Relaxed structures from a DFT study of the aqueous cleavage of the Sn-N bond of Sn(OH)3-NHSn(OH)3 (a cluster model of the oxidised surface of a nitride of Sn) by F⁻; 3 further explicit waters

They can include metastable forms and fragments. Learned potentials proposed many of the starting structures.

The reactants' complex (1 F, 13 H, 1 N, 9 O and 2 Sn atoms, charge -1, singlet), relaxed in B3LYP-D4 in a continuum of water:
26
pbc="F F F"
O 1.844 0.294 0.89
Sn -0.157 0.845 1.642
O 0.717 0.472 3.446
O -2.069 1.067 2.321
N -0.813 1.043 -0.438
Sn -0.301 -0.296 -2.074
O -0.488 -1.341 1.476
O -1.384 0.859 -3.316
O 1.613 0.312 -1.735
F 1.879 -2.119 1.486
O -1.298 -1.705 -1
O 0.3 2.83 1.559
O 0.221 -1.732 -3.428
H 1.879 0.335 -0.112
H 0.044 0.522 4.143
H -2.435 0.214 2.603
H -1.837 1.08 -0.393
H 1.992 -0.696 1.123
H -1.393 0.476 -4.209
H 2.258 -0.209 -2.239
H -0.858 -1.583 0.573
H 0.436 -1.785 1.515
H 0.755 3.102 2.371
H -1.208 -2.591 -1.383
H -0.525 1.985 -0.725
H 0.827 -1.377 -4.097

The products' complex (1 F, 13 H, 1 N, 9 O and 2 Sn atoms, charge -1, singlet), relaxed in B3LYP-D4 in a continuum of water:
26
pbc="F F F"
O 1.656 1.554 -0.409
Sn 0.781 1.499 1.38
O 0.384 -0.278 2.194
O 0.686 3.181 2.476
N 2.82 1.345 2.337
Sn -0.944 -1.622 -1.662
O -1.691 0.476 -1.53
O 0.912 -0.744 -1.595
O -2.891 -2.258 -1.742
F -1.05 -1.195 -3.663
O -0.079 -3.456 -1.968
O -1.108 1.803 0.566
O -1.05 -1.679 0.395
H 1.38 0.729 -0.897
H -0.19 -0.794 1.563
H -0.16 3.63 2.317
H 3.312 0.505 2.018
H -1.444 1.003 -0.679
H 1.604 -1.417 -1.511
H -3.183 -2.299 -2.665
H -1.419 1.022 -2.285
H 3.407 2.151 2.105
H -1.808 1.674 1.226
H -0.763 -4.141 -2.018
H 2.759 1.295 3.359
H -1.922 -1.983 0.689

An intermediate (1 F, 13 H, 1 N, 9 O and 2 Sn atoms, charge -1, singlet), relaxed in B3LYP-D4 in a continuum of water:
26
pbc="F F F"
O -1.255 -0.495 -1.634
Sn -0.305 1.335 -1.319
O 0.703 2.995 -0.648
O 0.689 1.142 -3.105
N 1.205 0.182 -0.211
Sn 0.899 -1.283 1.364
O -1.492 1.477 0.595
O -1.052 -1.865 0.465
O 0.418 -2.657 2.799
F 2.64 -0.737 2.27
O -0.134 0.23 2.339
O -1.915 2.388 -2.038
O 1.824 -2.633 0.132
H -2.163 -0.357 -1.946
H 0.187 3.791 -0.846
H 1.281 1.899 -3.235
H 1.838 0.887 0.181
H -1.214 -1.351 -0.426
H -1.08 -2.812 0.248
H 1.158 -2.765 3.416
H -1.014 0.987 1.365
H -2.365 1.061 0.511
H -1.824 2.496 -2.998
H -0.627 -0.118 3.097
H 1.756 -0.295 -0.932
H 1.843 -3.504 0.556

A reactant or product on its own (7 H, 1 N, 6 O and 2 Sn atoms, singlet), relaxed in B3LYP-D4 in a continuum of water:
16
pbc="F F F"
O -0.736 1.825 3.026
Sn -0.102 0.301 1.92
O 1.157 -0.426 3.277
O -1.59 -0.978 1.607
N 0.667 0.799 0.124
Sn 0.31 -0.106 -1.629
O 0.042 1.099 -3.189
O -1.36 -1.119 -1.2
O 1.758 -1.321 -2.24
H -1.366 2.384 2.542
H 1.671 -1.172 2.925
H -1.646 -1.169 0.642
H 1.508 1.38 0.156
H -0.626 1.781 -3
H -1.48 -1.911 -1.749
H 1.793 -1.369 -3.211

A reactant or product on its own (5 H, 1 N, 3 O and 1 Sn atoms, singlet), relaxed in B3LYP-D4 in a continuum of water:
10
pbc="F F F"
N -0.185 0.946 -1.776
Sn 0.055 -0.027 -0.029
O 1.715 0.717 0.788
O 0.327 -1.943 -0.515
O -1.432 0.102 1.304
H -0.99 0.581 -2.294
H -0.343 1.945 -1.623
H 1.789 0.496 1.732
H 0.242 -2.531 0.255
H -1.178 -0.286 2.159

A reactant or product on its own (1 F, 3 H, 3 O and 1 Sn atoms, singlet), relaxed in B3LYP-D4 in a continuum of water:
8
pbc="F F F"
O -0.794 -0.671 1.681
Sn -0.136 0.11 0.001
O 0.242 1.978 0.47
O 1.392 -0.733 -0.916
F -1.638 0.074 -1.268
H -0.859 -1.641 1.626
H 0.651 2.463 -0.268
H 1.142 -1.581 -1.325
